Relaxed structures from a DFT study of an O vacancy holding one H in amorphous In-Sn oxide (In:Sn = 9:1)

They can include metastable forms and reference structures, such as a clean host or a free molecule. Learned potentials proposed many of the starting structures, and made any amorphous part.

A periodic cell (HIn54O92Sn6, charge +1), relaxed in r2SCAN:
153
Lattice="12.5936 0 0 0 12.5936 0 0 0 12.5936" pbc="T T T"
In 4.81 9.022 0.04
O 7.989 4.483 0.308
O 0.289 6.983 0.349
In 9.886 3.046 0.424
O 1.701 3.421 0.446
O 5.278 2.607 0.504
O 6.185 7.134 0.509
O 9.268 11.339 0.498
In 0.11 9.144 0.578
O 11.291 1.461 0.684
In 10.538 6.694 0.705
In 2.29 11.962 0.925
O 3.207 7.93 1.015
In 7.769 8.401 1.074
In 0.401 4.955 1.154
O 10.761 8.738 1.53
In 4.022 6.022 1.719
O 1.21 0.993 1.757
O 1.474 10.149 1.792
O 11.661 11.409 1.936
O 6.547 12.376 1.923
O 8.889 6.841 2.13
O 5.082 9.69 2.114
In 5.129 1.367 2.222
Sn 9.796 10.743 2.332
O 9.358 3.499 2.418
In 7.81 5.084 2.382
O 11.574 5.88 2.43
O 12.515 3.224 2.546
O 2.082 5.276 2.518
O 7.946 9.866 2.513
O 3.619 12.545 2.489
In 2.043 2.839 2.668
In 11.885 1.004 2.788
In 3.158 9.199 2.775
O 4.119 3.167 2.855
O 5.757 5.628 2.988
O 9.559 0.034 3.304
Sn 6.244 10.855 3.297
O 3.763 7.295 3.502
In 10.757 7.704 3.463
O 0.232 8.203 3.628
In 0.173 10.34 3.727
In 8.591 2.099 3.772
In 11.22 4.292 3.836
O 6.394 1.964 3.948
In 1.368 6.5 4.066
O 10.413 9.842 4.077
Sn 5.633 7.345 4.256
O 0.118 12.367 4.297
O 10.714 2.272 4.439
In 5.356 3.925 4.437
O 7.621 4.3 4.419
O 2.344 10.274 4.369
In 2.881 12.428 4.434
O 2.104 1.839 4.509
O 5.59 9.305 4.622
O 7.62 7.364 4.682
O 5.086 12.021 4.731
O 10.487 6.133 4.766
O 7.56 11 4.947
O 0.41 4.752 5.043
In 9.465 11.862 5.274
O 8.53 1.308 5.744
In 8.684 5.701 5.69
In 6.405 0.911 5.819
O 2.164 7.337 5.767
In 8.133 9.055 5.84
O 3.834 3.925 5.923
O 5.216 6.354 5.891
O 0.022 10.152 6.021
In 1.652 3.109 6.053
O 10.185 4.196 6.404
In 1.954 9.345 6.376
In 5.413 10.49 6.395
O 2.249 12.144 6.399
In 0.142 12.359 6.394
Sn 10.367 2.174 6.487
O 10.683 0.085 6.797
In 3.317 5.945 6.779
O 9.497 7.652 6.848
O 9.551 10.348 6.76
O 12.418 2.098 6.858
In 12.01 5.304 6.872
In 11.204 8.982 7.033
O 3.749 9.799 7.244
O 6.674 9.009 7.348
O 6.144 12.142 7.311
O 6.114 2.342 7.433
O 1.657 4.836 7.416
O 12.294 7.263 7.391
O 7.655 5.794 7.509
In 5.924 7.106 7.769
O 2.346 2.264 7.883
In 4.249 3.044 8.058
In 2.572 0.202 8.306
O 5.149 4.952 8.328
O 3.923 7.183 8.44
O 10.112 2.227 8.48
O 1.493 9.168 8.537
In 9.851 11.343 8.63
O 0.457 12.407 8.582
In 7.094 4.262 8.834
O 12.017 4.524 8.849
In 8.859 7.163 8.784
O 8.34 0.089 8.998
In 6.343 0.667 9.023
In 12.051 1.604 9.036
O 11.419 9.954 8.999
O 4.28 0.924 9.297
In 0.431 7.541 9.341
In 3.516 9.25 9.264
In 1.441 4.111 9.394
O 8.88 9.296 9.364
O 6.851 7.474 9.788
O 2.649 11.324 9.828
O 7.38 2.485 9.858
O 5.141 10.535 9.883
O 3.436 3.791 10.047
O 8.711 5.375 9.964
O 10.972 7.09 9.982
In 6.967 9.653 10.13
In 0.588 10.746 10.099
Sn 9.171 1.497 10.177
In 4.264 5.829 10.201
O 1.7 6.092 10.178
O 10.718 0.135 10.297
O 0.622 2.49 10.444
In 10.72 4.895 10.37
O 6.067 4.708 10.819
In 10.29 8.905 10.809
H 7.99 11.213 10.784
O 3.991 7.949 10.947
O 10.24 2.96 10.97
Sn 4.142 12.185 10.958
O 1.054 8.853 11.15
O 6.002 0.337 11.236
In 7.36 6.181 11.565
O 11.507 10.159 11.754
In 6.846 2.933 11.886
In 2.18 7.188 11.93
O 0.63 12.128 11.902
O 3.039 1.033 12.029
O 9.028 7.623 12.046
In 3.557 3.186 12.062
O 8.397 1.454 12.19
In 0.768 1.643 12.328
O 6.765 9.765 12.308
O 3.604 5.396 12.352
O 3.757 10.894 12.438
In 11.099 12.118 12.394
O 11.125 4.85 12.49
In 7.352 11.952 12.544

A periodic cell (HIn54O92Sn6, charge +1), relaxed in HSE06:
153
Lattice="12.5936 0 0 0 12.5936 0 0 0 12.5936" pbc="T T T"
In 4.823 9.023 0.048
O 7.968 4.522 0.312
O 0.358 6.942 0.348
In 9.888 3.033 0.431
O 5.29 2.554 0.455
O 1.696 3.393 0.455
O 6.226 7.186 0.512
O 9.264 11.383 0.538
In 0.115 9.107 0.557
O 11.289 1.452 0.665
In 10.546 6.672 0.71
In 2.296 11.946 0.915
O 3.23 7.929 1.013
In 7.813 8.431 1.058
In 0.428 4.944 1.158
O 10.818 8.666 1.492
O 1.194 0.963 1.732
In 3.985 6.021 1.747
O 1.461 10.132 1.774
O 11.64 11.4 1.94
O 6.538 12.371 1.926
O 8.898 6.847 2.117
O 5.048 9.745 2.112
In 5.134 1.356 2.202
O 9.328 3.495 2.39
In 7.811 5.112 2.376
O 11.611 5.861 2.427
Sn 9.772 10.813 2.381
O 7.95 9.883 2.496
O 3.593 12.583 2.49
O 12.519 3.182 2.574
O 2.077 5.278 2.551
In 2.034 2.774 2.661
In 11.875 0.976 2.764
O 4.101 3.141 2.806
In 3.151 9.199 2.767
O 5.746 5.615 3
Sn 6.244 10.85 3.292
O 9.601 0.058 3.351
In 10.764 7.699 3.442
O 3.794 7.319 3.495
O 0.226 8.194 3.661
In 0.16 10.331 3.717
In 11.246 4.302 3.83
In 8.553 2.238 3.856
O 6.363 1.978 3.962
O 10.416 9.797 4.033
In 1.332 6.486 4.081
Sn 5.639 7.341 4.273
O 0.088 12.359 4.291
In 5.312 3.901 4.391
O 7.636 4.305 4.404
O 2.328 10.272 4.355
In 2.888 12.416 4.436
O 2.121 1.837 4.522
O 10.657 2.359 4.49
O 5.619 9.304 4.607
O 10.444 6.112 4.713
O 7.616 7.361 4.691
O 5.085 12.003 4.728
O 7.587 11.001 4.908
O 0.392 4.76 5.077
In 9.422 11.943 5.32
In 8.688 5.71 5.698
In 6.382 0.879 5.811
O 8.505 1.343 5.77
O 2.166 7.318 5.758
In 8.154 9.073 5.819
O 3.84 3.948 5.898
O 5.204 6.389 5.911
O 0.027 10.146 6.026
In 1.654 3.098 6.064
In 1.944 9.316 6.367
In 5.407 10.461 6.392
O 2.233 12.161 6.387
In 0.13 12.342 6.382
Sn 10.38 2.222 6.521
O 10.172 4.244 6.501
O 10.693 0.137 6.79
In 3.319 5.943 6.776
O 9.506 7.685 6.843
O 9.562 10.384 6.751
O 12.421 2.135 6.885
In 12.017 5.302 6.909
In 11.209 9.002 7.054
O 3.734 9.782 7.226
O 6.686 8.991 7.299
O 6.207 12.082 7.292
O 6.045 2.254 7.404
O 1.682 4.813 7.428
O 12.28 7.268 7.396
O 7.656 5.811 7.514
In 5.932 7.117 7.769
O 2.378 2.248 7.873
In 4.254 3.048 8.042
In 2.568 0.187 8.295
O 5.168 4.918 8.341
O 3.946 7.156 8.442
O 10.138 2.235 8.507
O 1.499 9.123 8.536
O 0.463 12.391 8.565
In 9.811 11.335 8.654
In 8.855 7.192 8.768
In 7.112 4.327 8.893
O 12.054 4.615 8.902
O 8.34 0.121 8.994
In 6.334 0.655 8.99
In 12.047 1.549 9.042
O 11.411 9.99 8.995
In 3.517 9.221 9.25
O 4.277 0.859 9.287
In 0.442 7.498 9.34
In 1.449 4.099 9.405
O 8.886 9.297 9.368
O 7.355 2.512 9.842
O 6.867 7.499 9.777
O 2.642 11.3 9.809
O 5.13 10.478 9.878
O 8.721 5.428 9.967
O 10.989 7.108 9.99
O 3.438 3.775 10.066
In 0.597 10.72 10.094
Sn 9.151 1.518 10.177
In 4.25 5.811 10.203
O 1.748 6.086 10.171
In 6.976 9.667 10.156
O 10.692 0.156 10.312
O 0.589 2.487 10.434
In 10.714 4.914 10.384
O 6.079 4.76 10.832
In 10.299 8.901 10.805
H 8.055 11.184 10.775
O 3.998 7.934 10.95
Sn 4.138 12.153 10.937
O 10.154 3.012 10.98
O 1.038 8.83 11.144
O 6.008 0.255 11.192
In 7.364 6.23 11.573
O 11.5 10.149 11.757
In 6.862 2.986 11.885
In 2.206 7.188 11.926
O 0.619 12.119 11.882
O 3.035 1.011 12.011
O 9.044 7.634 12.046
In 3.556 3.172 12.078
O 8.366 1.468 12.169
In 0.778 1.619 12.305
O 6.766 9.79 12.316
O 3.615 5.375 12.385
O 3.745 10.882 12.421
In 11.099 12.1 12.391
O 11.131 4.849 12.496
In 7.353 11.966 12.544
